Relaxed point defects in Zn3Ga7Ge3N13 (P63)

Each is one defect in a periodic cell, named by the atoms that it adds and removes. Nearby atoms may have rearranged, and its site needn't be the most stable one. Unless it was free, the lattice is the bulk crystal's, which may come from another functional.

C in place of one N atom (CGa28Ge12N51Zn12, charge +1, atomic moments summing to 1.5 μB), loosely relaxed in r2SCAN:
104
Lattice="0 0 10.3882 11.4828 0 0 5.7414 9.9444 0" pbc="T T T"
Ga 6.636 0.219 0.006
Zn 8.836 2.519 0.002
Ge 11.025 4.813 0.01
Ga 7.974 5.633 0.005
Ge 13.288 7.141 0.015
Ge 10.145 7.927 0.012
Ga 15.517 9.406 0.008
N 6.599 0.355 1.946
C 11.85 1.742 1.937
N 2.753 4.049 1.943
N 10.959 4.878 1.888
N 7.876 5.541 1.947
N 13.245 7.032 1.886
N 10.25 7.939 1.885
N 7.079 8.732 1.922
N 15.494 9.412 1.933
N 3.593 1.084 2.021
N 8.726 2.54 2.034
N 5.734 3.323 1.968
N 4.911 6.328 2.027
Ga 1.794 0.52 2.605
Ga 10.096 1.238 2.638
Ge 7.06 2.016 2.617
Ge 3.953 2.8 2.609
Zn 12.366 3.595 2.62
Ga 9.235 4.314 2.603
Ge 6.195 5.133 2.613
Ga 14.609 5.857 2.601
Ga 11.485 6.623 2.551
Zn 8.392 7.422 2.598
Ga 5.346 8.202 2.602
Zn 13.717 8.912 2.602
Ga 10.619 9.705 2.601
N 1.731 0.542 4.53
N 6.963 1.989 4.486
N 3.974 2.907 4.478
N 9.337 4.416 4.543
N 6.267 5.043 4.481
N 14.458 5.878 4.54
N 5.342 8.174 4.523
N 10.637 9.577 4.54
N 10.123 1.221 4.562
N 12.304 3.609 4.627
N 11.478 6.621 4.572
N 8.458 7.417 4.624
N 13.671 8.846 4.63
Ga 5.738 3.316 5.145
Ga 6.63 0.219 5.204
Zn 3.521 1.03 5.186
Ga 11.863 1.739 5.204
Zn 8.819 2.529 5.205
Ga 2.62 4.087 5.201
Ge 11.014 4.812 5.212
Ga 7.969 5.632 5.202
Zn 4.875 6.391 5.187
Ge 13.279 7.136 5.212
Ge 10.138 7.927 5.21
Ga 7.054 8.717 5.196
Ga 15.504 9.396 5.208
N 6.59 0.356 7.142
N 11.88 1.765 7.127
N 2.76 4.057 7.138
N 10.953 4.895 7.081
N 7.879 5.524 7.141
N 13.244 7.031 7.08
N 10.25 7.946 7.079
N 7.078 8.714 7.117
N 15.495 9.398 7.133
N 3.555 1.089 7.214
N 8.762 2.525 7.237
N 5.742 3.313 7.166
N 4.914 6.322 7.221
Ga 11.483 6.625 7.742
Ga 1.724 0.527 7.773
Ga 10.162 1.214 7.783
Ge 7.08 2.01 7.81
Ge 3.944 2.799 7.803
Zn 12.349 3.55 7.773
Ga 9.245 4.311 7.799
Ge 6.197 5.127 7.806
Ga 14.608 5.853 7.792
Zn 8.388 7.416 7.789
Ga 5.35 8.189 7.795
Zn 13.716 8.91 7.794
Ga 10.597 9.716 7.791
N 1.749 0.533 9.7
N 10.152 1.227 9.724
N 6.975 1.989 9.679
N 3.981 2.907 9.673
N 9.344 4.416 9.741
N 6.272 5.044 9.675
N 14.47 5.885 9.735
N 5.353 8.179 9.719
N 10.645 9.576 9.732
N 12.319 3.625 9.811
N 11.485 6.623 9.767
N 8.466 7.415 9.821
N 13.681 8.851 9.825
Ga 11.905 1.752 10.318
Ga 5.745 3.316 10.333
Zn 3.525 1.025 10.375
Ga 2.629 4.094 10.385
Zn 4.884 6.397 10.378
Ga 7.069 8.725 10.38

C in place of one N atom (CGa28Ge12N51Zn12, atomic moments summing to 0.7 μB), loosely relaxed in r2SCAN:
104
Lattice="0 0 10.3882 11.4828 0 0 5.7414 9.9444 0" pbc="T T T"
Ga 6.639 0.219 0.003
Ge 11.024 4.81 0.005
Ga 7.97 5.633 0.006
Ge 13.29 7.143 0.013
Ge 10.144 7.929 0.015
Ga 7.064 8.728 0.001
N 6.604 0.357 1.943
N 11.908 1.772 1.905
C 2.727 4.035 1.932
N 10.943 4.9 1.879
N 7.866 5.53 1.947
N 13.242 7.074 1.887
N 10.249 7.942 1.885
N 7.072 8.711 1.923
N 15.52 9.418 1.919
N 3.571 1.048 2.029
N 8.774 2.53 2.024
N 5.76 3.303 1.967
N 4.886 6.309 2.029
Ga 11.486 6.629 2.543
Ga 1.739 0.523 2.595
Ga 10.172 1.235 2.599
Ge 7.093 2.013 2.606
Ge 3.945 2.772 2.618
Zn 12.339 3.571 2.606
Ga 9.238 4.321 2.597
Ge 6.185 5.117 2.609
Ga 14.561 5.847 2.621
Zn 8.385 7.42 2.597
Ga 5.348 8.189 2.599
Zn 13.74 8.928 2.595
Ga 10.615 9.705 2.601
N 1.735 0.539 4.514
N 10.159 1.225 4.515
N 6.988 1.989 4.477
N 3.997 2.884 4.501
N 9.342 4.42 4.54
N 6.271 5.041 4.479
N 5.354 8.172 4.518
N 10.651 9.575 4.542
N 12.304 3.62 4.628
N 14.469 5.896 4.566
N 11.486 6.628 4.569
N 8.466 7.416 4.629
N 13.685 8.855 4.626
Ga 5.752 3.308 5.141
Ga 6.641 0.223 5.199
Zn 3.516 1.018 5.186
Ga 11.886 1.742 5.197
Zn 8.847 2.519 5.185
Ga 2.631 4.083 5.18
Ge 11.022 4.819 5.209
Ga 7.972 5.633 5.2
Zn 4.884 6.394 5.188
Ge 13.284 7.149 5.218
Ge 10.145 7.929 5.211
Ga 7.066 8.729 5.199
Ga 15.523 9.409 5.197
N 6.596 0.358 7.139
N 11.884 1.763 7.113
N 2.764 4.055 7.124
N 10.949 4.906 7.075
N 7.877 5.524 7.141
N 13.243 7.04 7.085
N 10.252 7.949 7.08
N 7.08 8.714 7.119
N 15.505 9.401 7.117
N 3.554 1.081 7.216
N 8.769 2.525 7.218
N 5.753 3.312 7.16
N 4.916 6.32 7.22
Ga 11.483 6.629 7.746
Ga 1.719 0.53 7.788
Ga 10.17 1.215 7.787
Ge 7.09 2.012 7.803
Ge 3.948 2.795 7.787
Zn 12.349 3.552 7.759
Ga 9.247 4.311 7.792
Ge 6.195 5.123 7.806
Ga 14.606 5.849 7.784
Zn 8.387 7.419 7.791
Ga 5.353 8.189 7.791
Zn 13.731 8.916 7.791
Ga 10.599 9.721 7.792
N 3.985 2.898 9.646
N 1.737 0.537 9.711
N 10.155 1.225 9.71
N 6.98 1.989 9.673
N 9.338 4.42 9.734
N 6.268 5.04 9.677
N 14.461 5.886 9.715
N 5.352 8.166 9.715
N 10.647 9.578 9.733
N 12.294 3.619 9.776
N 11.484 6.628 9.767
N 8.464 7.416 9.823
N 13.687 8.854 9.821
Ga 5.735 3.307 10.33
Zn 3.514 1.031 10.381
Ga 11.889 1.758 10.358
Zn 8.843 2.52 10.376
Ga 2.612 4.078 10.379
Zn 4.866 6.387 10.38
Ga 15.526 9.411 10.383

C in place of one N atom (CGa28Ge12N51Zn12, charge +3), loosely relaxed in r2SCAN:
104
Lattice="0 0 10.3882 11.4828 0 0 5.7414 9.9444 0" pbc="T T T"
Ga 6.645 0.224 0.003
Ga 7.934 5.662 0.004
Ge 10.132 7.938 0.018
N 1.403 2.21 1.69
C 2.346 3.176 1.659
N 10.873 4.903 1.847
N 6.659 0.335 1.949
N 7.817 5.552 1.949
N 13.218 7.017 1.879
N 10.249 7.904 1.887
N 7.078 8.78 1.914
N 15.528 9.407 1.918
N 3.747 0.909 2.042
N 8.714 2.553 2.032
N 5.69 3.313 1.975
N 4.896 6.324 2.016
Ga 1.945 0.47 2.638
Ge 7.022 2.015 2.624
Ga 9.16 4.352 2.611
Ge 6.162 5.114 2.636
Ga 11.45 6.613 2.562
Zn 8.376 7.438 2.596
Ga 5.4 8.243 2.632
Zn 13.716 8.91 2.611
Ga 10.725 9.602 2.647
Ga 9.794 1.126 2.726
Ge 3.983 2.621 2.657
Ga 14.668 6.192 2.723
Zn 12.046 3.723 2.77
N 1.745 0.555 4.516
N 10.143 1.246 4.537
N 6.968 1.994 4.491
N 3.976 2.893 4.497
N 9.319 4.429 4.541
N 6.244 5.044 4.494
N 5.349 8.181 4.534
N 14.451 5.887 4.56
N 11.472 6.625 4.574
N 8.454 7.426 4.622
N 13.692 8.845 4.634
N 10.666 9.562 4.575
N 12.281 3.635 4.658
Ga 6.645 0.222 5.229
Zn 3.536 1.003 5.226
Ga 11.89 1.731 5.209
Zn 8.815 2.558 5.234
Ga 5.74 3.315 5.172
Ga 2.628 4.079 5.201
Ge 10.976 4.848 5.245
Ga 7.948 5.652 5.21
Zn 4.903 6.406 5.237
Ge 13.25 7.152 5.244
Ge 10.127 7.929 5.234
Ga 7.07 8.731 5.214
Ga 15.521 9.392 5.248
N 11.875 1.763 7.114
N 2.757 4.065 7.127
N 10.913 4.925 7.087
N 7.855 5.541 7.141
N 13.234 7.038 7.099
N 10.238 7.951 7.094
N 7.077 8.729 7.126
N 6.598 0.36 7.156
N 3.558 1.088 7.236
N 8.759 2.53 7.25
N 5.736 3.317 7.181
N 4.903 6.338 7.242
N 15.499 9.422 7.153
Zn 12.317 3.577 7.686
Ga 1.727 0.537 7.78
Ga 10.162 1.236 7.816
Ge 7.074 2.016 7.822
Ge 3.936 2.801 7.802
Ga 9.209 4.329 7.8
Ge 6.183 5.133 7.815
Ga 14.604 5.859 7.789
Ga 11.465 6.641 7.754
Zn 8.377 7.427 7.8
Ga 5.356 8.203 7.805
Zn 13.718 8.92 7.802
Ga 10.604 9.716 7.799
N 1.765 0.566 9.724
N 6.965 2 9.692
N 3.952 2.913 9.679
N 12.225 3.685 9.68
N 9.288 4.442 9.737
N 6.241 5.054 9.684
N 14.457 5.888 9.747
N 5.354 8.192 9.727
N 10.666 9.57 9.734
N 10.182 1.268 9.785
N 11.471 6.643 9.772
N 8.45 7.439 9.833
N 13.697 8.858 9.837
Ga 11.94 1.843 10.214
Ga 5.719 3.325 10.327
Ga 2.522 4.109 10.259
Ge 10.97 4.843 10.347
Zn 3.572 0.994 10.38
Zn 8.816 2.555 10.372
Zn 4.875 6.409 10.357
Ge 13.269 7.151 10.38
Ga 7.064 8.753 10.377
Ga 15.531 9.422 10.37

C in place of one N atom (CGa28Ge12N51Zn12, charge +2, atomic moments summing to 0.6 μB), loosely relaxed in r2SCAN:
104
Lattice="0 0 10.3882 11.4828 0 0 5.7414 9.9444 0" pbc="T T T"
Ga 6.646 0.221 0.005
Zn 3.558 1.013 0.001
Ga 7.938 5.661 0.005
Ge 10.132 7.943 0.015
N 1.359 2.254 1.727
C 2.366 3.303 1.724
N 10.863 4.919 1.854
N 7.813 5.557 1.949
N 13.21 7.026 1.879
N 10.239 7.917 1.884
N 7.056 8.789 1.921
N 15.522 9.417 1.919
N 6.658 0.331 1.95
N 3.734 0.921 2.039
N 8.713 2.555 2.034
N 5.694 3.308 1.968
N 4.857 6.292 2.025
Ga 1.907 0.524 2.61
Ge 7.022 2.012 2.621
Ge 3.959 2.643 2.636
Ga 9.166 4.355 2.61
Ge 6.156 5.108 2.628
Ga 11.441 6.623 2.556
Zn 8.365 7.453 2.594
Ga 5.366 8.22 2.63
Zn 13.725 8.889 2.613
Ga 10.711 9.618 2.642
Ga 9.824 1.143 2.72
Ga 14.582 5.99 2.664
Zn 12.1 3.759 2.776
N 1.733 0.555 4.505
N 10.14 1.241 4.542
N 6.972 1.99 4.489
N 3.979 2.889 4.491
N 9.315 4.43 4.544
N 6.246 5.041 4.488
N 5.342 8.175 4.535
N 14.442 5.869 4.555
N 11.469 6.625 4.575
N 8.454 7.427 4.622
N 13.694 8.842 4.638
N 10.668 9.561 4.572
N 12.271 3.635 4.685
Ga 6.646 0.219 5.225
Zn 3.527 1.002 5.202
Ga 11.888 1.738 5.206
Zn 8.818 2.556 5.234
Ga 5.738 3.31 5.16
Ga 2.622 4.066 5.205
Ga 7.945 5.653 5.207
Zn 4.878 6.393 5.21
Ge 13.257 7.142 5.233
Ge 10.127 7.929 5.232
Ga 7.064 8.736 5.204
Ge 10.974 4.845 5.25
Ga 15.52 9.394 5.252
N 11.884 1.764 7.113
N 2.764 4.059 7.129
N 10.914 4.928 7.094
N 7.856 5.541 7.141
N 13.239 7.034 7.093
N 10.24 7.952 7.093
N 7.075 8.727 7.118
N 6.602 0.358 7.154
N 3.561 1.083 7.215
N 5.747 3.313 7.168
N 4.902 6.334 7.23
N 15.505 9.426 7.161
N 8.771 2.528 7.254
Zn 12.325 3.574 7.701
Ga 1.73 0.535 7.781
Ga 10.184 1.24 7.832
Ge 7.083 2.015 7.819
Ge 3.947 2.793 7.79
Ga 9.213 4.331 7.806
Ge 6.182 5.13 7.809
Ga 14.605 5.85 7.793
Ga 11.47 6.642 7.756
Zn 8.375 7.431 7.799
Ga 5.358 8.198 7.805
Zn 13.724 8.916 7.801
Ga 10.603 9.72 7.797
N 1.767 0.56 9.709
N 6.978 1.995 9.69
N 3.971 2.906 9.651
N 12.245 3.693 9.689
N 9.297 4.443 9.741
N 6.247 5.051 9.679
N 14.46 5.883 9.746
N 5.354 8.185 9.729
N 10.665 9.576 9.732
N 10.214 1.275 9.8
N 11.472 6.647 9.771
N 8.448 7.44 9.833
N 13.703 8.858 9.836
Ga 11.984 1.855 10.288
Ga 5.724 3.317 10.32
Ga 2.554 4.087 10.288
Zn 8.83 2.55 10.374
Ge 10.983 4.841 10.359
Zn 4.872 6.403 10.366
Ge 13.274 7.148 10.384
Ga 7.062 8.762 10.382
Ga 15.539 9.431 10.375

C in place of one N atom (CGa56Ge24N103Zn24, charge -1), relaxed in r2SCAN:
208
Lattice="-5.7414 -9.9444 -5.1941 -11.4828 0 5.1941 -5.7414 9.9444 -10.3882" pbc="T T T"
N -13.219 -0.545 -13.657
N -11.099 1.764 -13.658
Ga -11.879 -1.749 -12.983
Ga -9.771 0.535 -12.982
Ga -12.807 1.213 -12.981
Zn -10.625 3.544 -12.99
N -11.877 -1.769 -11.06
N -9.76 0.541 -11.058
N -12.823 1.226 -11.06
N -15.991 1.984 -11.125
N -8.757 -2.526 -10.957
N -15.033 -1.096 -10.96
N -18.068 -0.355 -11.041
N -10.662 3.62 -10.955
N -13.624 4.421 -11.042
N -8.502 5.884 -11.042
Ga -9.246 -4.309 -10.391
Zn -12.345 -3.547 -10.398
Ga -10.165 -1.212 -10.387
Ga -13.195 -0.533 -10.383
Ga -16.33 0.228 -10.377
Zn -19.457 1.043 -10.381
Zn -7.98 1.033 -10.401
Ga -11.094 1.748 -10.384
Zn -14.141 2.518 -10.382
Ga -8.866 4.086 -10.389
Ge -11.944 4.814 -10.374
Zn -6.598 6.399 -10.401
Ge -9.684 7.138 -10.379
N -15.46 -2.918 -8.509
N -18.457 -1.989 -8.504
N -6.97 -1.991 -8.505
N -21.64 -1.227 -8.463
N -10.144 -1.229 -8.464
N -13.205 -0.549 -8.462
N -11.083 1.762 -8.463
N -12.015 4.901 -8.505
N -9.723 7.031 -8.508
N -12.713 7.961 -8.508
N -9.345 -4.421 -8.449
N -12.309 -3.625 -8.363
N -16.361 0.335 -8.436
N -19.441 1.084 -8.352
N -7.929 1.092 -8.358
N -14.183 2.512 -8.352
C -17.223 3.316 -8.433
N -5.74 3.315 -8.425
N -20.238 4.056 -8.435
N -8.727 4.058 -8.441
N -15.076 5.556 -8.435
N -6.572 6.322 -8.358
Ga -17.226 -3.31 -7.851
Ga -7.975 -5.635 -7.795
Ge -11.025 -4.818 -7.782
Ga -14.099 -4.094 -7.794
Zn -20.325 -2.513 -7.797
Zn -8.838 -2.521 -7.799
Ga -11.872 -1.749 -7.79
Zn -14.986 -1.029 -7.799
Ga -18.114 -0.206 -7.797
Ga -6.629 -0.219 -7.79
Ga -9.767 0.534 -7.792
Ga -12.802 1.216 -7.789
Ge -15.901 2.035 -7.79
Ge -18.993 2.81 -7.79
Ge -7.536 2.805 -7.784
Zn -10.629 3.546 -7.802
Ga -13.731 4.309 -7.798
Ge -16.777 5.102 -7.789
Ge -5.286 5.126 -7.783
Ga -8.36 5.852 -7.792
Ga -11.489 6.63 -7.85
Zn -14.585 7.43 -7.791
Zn -9.252 8.912 -7.798
N -7.077 -8.715 -5.87
N -7.876 -5.523 -5.856
N -10.95 -4.903 -5.914
N -14.241 -4.061 -5.854
N -11.87 -1.772 -5.869
N -9.749 0.542 -5.868
N -12.81 1.222 -5.864
N -15.977 1.979 -5.894
N -4.508 1.989 -5.911
N -19.003 2.903 -5.893
N -7.503 2.91 -5.91
N -5.208 5.044 -5.909
N -16.691 5.065 -5.893
N -17.618 8.187 -5.864
N -17.222 -3.315 -5.827
N -5.739 -3.317 -5.826
N -8.756 -2.529 -5.767
N -15.026 -1.1 -5.761
N -18.067 -0.36 -5.847
N -6.583 -0.363 -5.847
N -10.656 3.622 -5.765
N -13.621 4.424 -5.848
N -8.501 5.884 -5.849
N -11.483 6.632 -5.826
N -14.5 7.426 -5.758
Ga -11.481 -6.632 -5.25
Ga -17.223 3.317 -5.278
Ga -5.739 3.315 -5.257
Zn -8.384 -7.42 -5.205
Ga -14.606 -5.853 -5.197
Ge -17.678 -5.126 -5.186
Ge -6.196 -5.132 -5.182
Ga -9.245 -4.313 -5.195
Zn -12.343 -3.549 -5.202
Ge -15.423 -2.804 -5.182
Ge -18.563 -2.009 -5.183
Ge -7.08 -2.017 -5.182
Ga -10.16 -1.215 -5.194
Ga -13.188 -0.536 -5.192
Ga -16.328 0.223 -5.197
Ga -4.845 0.218 -5.197
Zn -7.974 1.027 -5.204
Ga -11.088 1.747 -5.195
Zn -14.128 2.521 -5.211
Ga -8.867 4.091 -5.198
Ge -11.943 4.818 -5.186
Ga -14.996 5.64 -5.193
Ge -9.686 7.142 -5.184
Ge -12.825 7.938 -5.179
Ga -15.905 8.737 -5.19
N -10.64 -9.588 -3.261
N -14.467 -5.881 -3.261
N -17.756 -5.043 -3.317
N -6.28 -5.043 -3.315
N -9.344 -4.419 -3.261
N -15.46 -2.914 -3.312
N -3.98 -2.911 -3.312
N -6.973 -1.992 -3.313
N -10.146 -1.227 -3.273
N -13.208 -0.545 -3.271
N -4.894 0.358 -3.255
N -11.086 1.767 -3.273
N -8.722 4.056 -3.255
N -12.015 4.902 -3.314
N -8.464 -7.415 -3.176
N -11.483 -6.63 -3.237
N -12.312 -3.62 -3.174
N -16.375 0.355 -3.248
N -7.931 1.092 -3.17
N -14.203 2.526 -3.167
N -2.722 2.527 -3.173
N -5.74 3.313 -3.232
N -15.086 5.529 -3.245
Ga -17.223 -3.316 -2.653
Ga -5.741 -3.32 -2.652
Ge -10.14 -7.935 -2.59
Ge -13.285 -7.14 -2.591
Zn -16.361 -6.394 -2.604
Ga -7.98 -5.634 -2.593
Ge -11.024 -4.814 -2.589
Ga -14.096 -4.094 -2.591
Zn -8.842 -2.524 -2.601
Ga -11.874 -1.751 -2.594
Zn -14.983 -1.032 -2.607
Zn -3.497 -1.035 -2.608
Ga -6.631 -0.223 -2.598
Ga -9.771 0.533 -2.598
Ga -12.799 1.213 -2.599
Ge -15.884 2.015 -2.591
Ge -4.397 2.011 -2.589
Ge -7.538 2.801 -2.589
Zn -10.626 3.549 -2.611
Ga -13.719 4.312 -2.601
N -15.492 -9.395 -0.675
N -13.249 -7.032 -0.737
N -10.947 -4.897 -0.736
N -14.238 -4.063 -0.652
N -11.874 -1.771 -0.674
N -6.586 -0.36 -0.659
N -9.752 0.544 -0.678
N -12.814 1.225 -0.677
N -4.51 1.989 -0.721
N -7.502 2.91 -0.721
N -13.617 4.42 -0.656
N -16.396 -6.323 -0.574
N -5.744 -3.314 -0.632
N -8.76 -2.526 -0.572
N -15.028 -1.096 -0.572
N -3.55 -1.095 -0.574
N -10.654 3.623 -0.577
Ga -16.831 -8.195 0.005
Ga -11.48 -6.631 -0.028
Ga -14.599 -5.861 0.014
Ga -9.257 -4.311 0.014
Zn -12.328 -3.559 0.009
Ge -15.42 -2.806 0.014
Ge -7.085 -2.013 0.012
Ga -10.162 -1.214 0.004
Ga -13.187 -0.536 0.002
Ga -1.71 -0.531 0.005
Ga -4.849 0.218 -0.002
Zn -7.977 1.026 -0.009
Ga -11.087 1.749 0
Zn -14.124 2.521 -0.015
N -10.148 -1.215 1.924
N -13.211 -0.535 1.921
N -11.088 1.774 1.919
N -12.308 -3.593 2.038
N -7.933 1.094 2.018
Ga -14.089 -4.101 2.592
Ga -11.877 -1.748 2.601
Ga -6.633 -0.216 2.602
Ga -9.77 0.539 2.599
Ga -12.797 1.215 2.597
